Relaxed point defects in SrGeO3 (Pm-3m)

Each is one defect in a periodic cell, named by the atoms that it adds and removes. Nearby atoms may have rearranged, and its site needn't be the most stable one. Unless it was free, the lattice is the bulk crystal's, which may come from another functional.

Ge in place of one O atom (Ge17O47Sr16, charge +4), loosely relaxed in r2SCAN:
80
Lattice="7.6058 7.6058 0 7.6058 0 -7.6058 0 7.6058 -7.6058" pbc="T T T"
O 7.429 7.577 -13.282
Sr 9.511 9.533 -13.286
O 11.439 11.372 -13.328
Sr 13.277 13.276 -13.26
O 9.508 7.597 -11.553
O 7.576 9.48 -11.457
O 9.508 11.299 -11.524
Ge 11.452 11.354 -11.457
Ge 7.603 3.805 -11.386
O 7.554 5.715 -11.367
Ge 7.592 7.604 -11.359
Ge 11.423 7.603 -11.36
O 11.43 9.483 -11.393
O 13.333 11.372 -11.442
O 11.424 13.289 -11.443
O 5.624 7.625 -11.192
Sr 9.51 12.952 -9.892
Sr 5.701 5.646 -9.557
O 7.539 3.773 -9.487
Sr 9.509 5.708 -9.491
O 7.745 7.645 -9.507
O 11.272 7.579 -9.506
Sr 9.518 9.463 -9.545
Sr 5.75 9.566 -9.529
Sr 13.275 9.561 -9.532
O 7.599 11.38 -9.539
O 11.429 11.417 -9.532
O 3.355 7.564 -9.29
Ge 1.903 7.073 -8.002
O 5.8 7.426 -7.81
O 13.217 7.413 -7.804
O 9.517 11.241 -7.681
O 9.506 3.678 -7.612
Ge 7.583 3.855 -7.602
Ge 11.423 3.855 -7.603
O 5.618 4.027 -7.567
O 7.73 5.709 -7.637
O 11.285 5.71 -7.567
O 3.381 5.834 -7.564
Ge 7.664 7.607 -7.621
Ge 11.353 7.603 -7.613
O 3.953 9.546 -7.62
O 7.482 9.498 -7.58
O 11.548 9.486 -7.627
Ge 11.376 11.349 -7.606
Ge 7.65 11.359 -7.605
O 5.785 11.603 -7.58
O 8.03 13.413 -7.603
O 7.415 1.949 -7.539
Ge 4.117 7.74 -7.481
O 9.507 7.718 -7.485
Ge 14.889 7.749 -7.476
Sr 9.5 5.664 -5.758
O 3.726 3.791 -5.693
O 7.585 3.835 -5.72
Sr 5.726 5.675 -5.651
O 7.471 7.587 -5.738
O 11.537 7.637 -5.723
O 4 7.652 -5.671
Sr 9.508 9.516 -5.69
O 7.674 11.434 -5.691
Sr 5.622 1.977 -5.63
Sr 5.783 9.583 -5.643
Sr 1.892 5.599 -5.477
Ge 7.565 3.748 -3.852
O 9.502 7.515 -3.917
Ge 7.626 7.598 -3.902
Ge 11.381 7.599 -3.878
Ge 3.805 3.808 -3.783
O 5.685 3.766 -3.833
O 3.862 5.716 -3.823
O 7.578 5.696 -3.789
O 7.678 9.482 -3.78
O 3.736 1.883 -3.732
O 1.898 3.857 -3.715
O 5.785 7.636 -3.583
Sr 1.91 2.078 -1.966
Sr 5.706 5.649 -1.954
O 3.86 3.836 -1.887
O 8.057 7.611 -1.643

Ge in place of one O atom (Ge17O47Sr16, charge +3, atomic moments summing to 0.9 μB), loosely relaxed in r2SCAN:
80
Lattice="7.6058 7.6058 0 7.6058 0 -7.6058 0 7.6058 -7.6058" pbc="T T T"
Sr 9.514 9.548 -13.273
O 11.437 11.347 -13.334
Sr 13.269 13.284 -13.253
O 7.402 7.556 -13.218
O 9.508 7.605 -11.523
O 7.569 9.492 -11.473
O 9.517 11.288 -11.514
Ge 11.459 11.355 -11.459
O 13.339 11.373 -11.455
O 11.426 13.272 -11.463
Ge 7.608 3.822 -11.39
Ge 11.437 7.611 -11.35
O 11.441 9.485 -11.384
O 7.554 5.723 -11.329
Ge 7.576 7.614 -11.333
O 5.618 7.633 -11.158
Sr 9.531 12.918 -9.881
O 7.534 3.777 -9.485
Sr 5.686 5.654 -9.543
Sr 9.515 5.733 -9.484
O 11.291 7.584 -9.487
O 7.737 7.679 -9.483
Sr 9.531 9.461 -9.54
Sr 5.747 9.569 -9.511
Sr 13.292 9.558 -9.522
O 7.601 11.35 -9.539
O 11.453 11.402 -9.54
O 3.372 7.544 -9.431
Ge 1.831 7.148 -8.09
O 5.761 7.438 -7.778
O 13.255 7.439 -7.783
O 9.522 11.193 -7.689
O 8.029 13.365 -7.681
O 9.509 3.692 -7.616
Ge 7.574 3.879 -7.597
Ge 11.432 3.857 -7.602
O 5.625 4.048 -7.553
O 7.738 5.73 -7.647
O 3.396 5.788 -7.62
Ge 7.65 7.623 -7.591
Ge 11.371 7.619 -7.588
O 3.958 9.548 -7.647
O 11.574 9.503 -7.618
Ge 7.664 11.377 -7.607
Ge 11.376 11.381 -7.605
O 5.787 11.614 -7.579
O 7.395 1.994 -7.526
O 11.295 5.722 -7.546
Ge 4.056 7.719 -7.483
O 9.513 7.737 -7.47
O 7.464 9.507 -7.548
Ge 7.312 0.187 -7.408
Sr 9.499 5.672 -5.751
O 3.723 3.818 -5.689
O 7.592 3.857 -5.715
O 7.46 7.578 -5.71
O 3.973 7.651 -5.656
O 11.583 7.652 -5.705
Sr 9.513 9.529 -5.688
O 7.684 11.48 -5.699
Sr 5.608 1.993 -5.619
Sr 5.731 5.704 -5.638
Sr 5.785 9.558 -5.641
Sr 1.897 5.634 -5.496
O 9.52 7.533 -4.033
Ge 3.806 3.825 -3.783
O 5.686 3.782 -3.829
Ge 7.571 3.759 -3.847
O 3.869 5.729 -3.811
O 7.594 5.677 -3.787
Ge 7.663 7.603 -3.832
Ge 11.369 7.605 -3.835
O 7.691 9.517 -3.809
O 3.738 1.916 -3.739
O 1.903 3.894 -3.715
O 5.788 7.642 -3.59
Sr 1.914 2.121 -1.984
O 3.864 3.866 -1.881
Sr 5.738 5.668 -1.941
O 8.025 7.604 -1.85

Ge in place of one Sr atom (Ge17O48Sr15, charge +2), loosely relaxed in r2SCAN:
80
Lattice="7.6058 7.6058 0 7.6058 0 -7.6058 0 7.6058 -7.6058" pbc="T T T"
Ge 11.38 11.379 -15.183
O 7.386 7.662 -13.312
Ge 8.611 9.111 -13.308
O 11.317 11.404 -13.31
Sr 13.241 13.294 -13.31
O 9.439 7.974 -11.893
O 7.538 9.46 -11.616
O 13.315 11.518 -11.494
O 7.718 5.731 -11.386
Ge 7.65 11.412 -11.387
Ge 11.379 11.379 -11.436
O 11.349 13.31 -11.416
Ge 7.501 7.544 -11.313
O 11.568 9.531 -11.299
O 5.661 7.544 -11.224
O 9.521 11.355 -11.182
O 11.179 7.567 -9.578
O 7.467 3.752 -9.485
Sr 5.661 5.66 -9.47
Sr 9.528 5.657 -9.488
O 7.804 7.641 -9.519
Sr 5.682 9.52 -9.502
Sr 9.541 9.507 -9.502
Sr 13.287 9.52 -9.507
O 7.467 11.359 -9.53
O 11.54 11.467 -9.457
Sr 9.527 13.261 -9.534
O 3.573 7.564 -9.436
O 9.52 3.754 -7.832
O 5.736 7.532 -7.796
O 13.264 7.546 -7.791
O 3.958 9.532 -7.718
O 11.427 9.493 -7.655
O 9.486 11.369 -7.716
Ge 3.781 3.821 -7.597
Ge 7.649 3.807 -7.628
O 11.348 5.703 -7.598
Ge 7.595 7.615 -7.578
Ge 11.352 7.592 -7.631
O 7.546 9.514 -7.593
Ge 7.593 11.393 -7.603
O 7.719 13.336 -7.632
O 7.665 5.667 -7.523
O 3.677 5.766 -7.518
O 9.475 7.639 -7.471
Ge 3.836 7.685 -7.543
O 5.712 11.517 -7.521
O 7.542 1.853 -7.395
O 5.742 3.839 -7.401
O 1.833 7.972 -7.122
Sr 5.5 1.927 -5.706
O 8.092 3.448 -5.703
O 3.653 3.753 -5.704
Sr 1.89 5.695 -5.699
Sr 9.547 5.686 -5.702
Sr 5.669 5.753 -5.704
O 7.445 7.625 -5.705
O 11.503 7.61 -5.704
O 4.095 7.678 -5.704
Sr 9.464 9.511 -5.703
Sr 5.692 9.597 -5.707
O 7.698 11.453 -5.704
O 5.739 3.841 -4.008
O 7.666 5.666 -3.888
O 3.68 5.767 -3.89
O 9.475 7.643 -3.938
Ge 3.837 7.684 -3.864
O 3.822 1.886 -3.753
Ge 3.781 3.82 -3.81
Ge 7.597 7.615 -3.83
Ge 11.353 7.592 -3.777
O 7.543 9.515 -3.814
Ge 7.593 11.394 -3.805
O 1.881 3.76 -3.691
O 5.739 7.531 -3.613
Sr 1.937 1.904 -1.91
O 3.935 3.861 -1.949
Sr 5.66 5.661 -1.938
O 7.804 7.643 -1.89
Ge 7.498 7.543 -0.097

Ge in place of one Sr atom (Ge17O48Sr15, charge +1, atomic moments summing to 0.8 μB), loosely relaxed in r2SCAN:
80
Lattice="7.6058 7.6058 0 7.6058 0 -7.6058 0 7.6058 -7.6058" pbc="T T T"
Ge 11.367 11.384 -15.172
O 7.538 7.553 -13.31
Ge 8.934 8.95 -13.31
O 11.397 11.415 -13.31
Sr 13.268 13.283 -13.308
O 9.479 7.718 -11.768
O 7.708 9.498 -11.767
O 13.31 11.435 -11.453
O 11.429 13.328 -11.456
Ge 11.367 11.385 -11.448
Ge 15.193 11.379 -11.395
O 7.619 5.706 -11.279
Ge 7.53 7.548 -11.333
O 5.689 7.65 -11.285
O 11.454 9.52 -11.303
O 9.502 11.484 -11.304
O 11.221 7.542 -9.551
O 7.526 3.633 -9.463
Sr 5.65 5.668 -9.496
Sr 9.517 5.681 -9.491
O 3.615 7.543 -9.464
O 7.764 7.784 -9.544
Sr 5.659 9.53 -9.488
Sr 13.263 9.53 -9.523
Sr 9.54 9.553 -9.544
O 7.527 11.239 -9.55
O 11.461 11.482 -9.501
Sr 9.515 13.287 -9.524
O 7.587 5.728 -7.785
O 5.709 7.584 -7.781
O 9.502 3.864 -7.713
O 13.294 7.637 -7.732
O 3.862 9.519 -7.709
O 11.389 9.498 -7.686
O 9.481 11.389 -7.685
O 7.637 13.313 -7.734
Ge 7.628 3.844 -7.563
O 11.413 5.722 -7.558
Ge 3.827 7.645 -7.564
Ge 7.588 7.606 -7.593
Ge 11.361 7.605 -7.621
Ge 7.587 11.38 -7.619
Ge 11.392 11.409 -7.614
O 5.704 11.451 -7.561
O 5.702 3.777 -7.524
O 3.743 5.719 -7.521
O 9.479 7.607 -7.491
O 7.567 9.497 -7.49
O 7.697 1.89 -7.246
O 1.875 7.726 -7.245
Sr 5.598 1.927 -5.706
O 3.703 3.72 -5.705
O 7.635 4.057 -5.705
Sr 1.904 5.613 -5.704
Sr 5.677 5.689 -5.703
Sr 9.527 5.69 -5.707
O 7.465 7.481 -5.704
O 4.039 7.652 -5.703
O 11.496 7.667 -5.705
Sr 9.479 9.5 -5.704
Sr 5.674 9.551 -5.704
O 7.649 11.517 -5.704
O 5.702 3.762 -3.884
O 3.758 5.719 -3.888
O 9.479 7.59 -3.917
O 7.588 9.497 -3.917
Ge 3.787 3.803 -3.795
Ge 7.628 3.845 -3.846
Ge 3.826 7.646 -3.844
Ge 7.589 7.605 -3.815
Ge 11.361 7.605 -3.788
O 3.768 1.892 -3.726
O 1.875 3.798 -3.723
O 7.567 5.727 -3.624
O 5.71 7.599 -3.627
Sr 1.936 1.948 -1.868
O 3.857 3.874 -1.908
Sr 5.646 5.669 -1.913
O 7.764 7.784 -1.865
Ge 7.53 7.548 -0.076
